Relaxed crystal structures

Fe5Be (Cmmm), relaxed in r2SCAN:
{"group": "Cmmm", "cell": {"a": 3.911, "b": 11.693, "c": 2.903}, "sites": [["Fe", "2a", 0, 0, 0], ["Fe", "4i", 0, 0.3376, 0], ["Fe", "4j", 0, 0.1642, 0.5], ["Be", "2c", 0.5, 0, 0.5]]}

LaGdC4 (Cmmm), relaxed in r2SCAN:
{"group": "Cmmm", "cell": {"a": 5.445, "b": 6.426, "c": 5.443}, "sites": [["La", "2a", 0, 0, 0], ["Gd", "2c", 0.5, 0, 0.5], ["C", "4i", 0, 0.4001, 0], ["C", "4j", 0, 0.1007, 0.5]]}

GdCd5 (Cmmm), relaxed in r2SCAN:
{"group": "Cmmm", "cell": {"a": 4.582, "b": 12.852, "c": 4.703}, "sites": [["Gd", "2a", 0, 0, 0], ["Cd", "2c", 0.5, 0, 0.5], ["Cd", "4i", 0, 0.3225, 0], ["Cd", "4j", 0, 0.1674, 0.5]]}

CrAu3 (Pm-3m), relaxed in r2SCAN:
{"group": "Pm-3m", "cell": {"a": 4.092}, "sites": [["Cr", "1a", 0, 0, 0], ["Au", "3c", 0, 0.5, 0.5]]}

LiGd5 (Pmma), relaxed in r2SCAN:
{"group": "Pmma", "cell": {"a": 17.623, "b": 3.717, "c": 5.798}, "sites": [["Li", "2e", 0.25, 0, 0.1816], ["Gd", "2f", 0.25, 0.5, 0.7084], ["Gd", "4i", 0.0666, 0, 0.7516], ["Gd", "4j", 0.1084, 0.5, 0.2614]]}
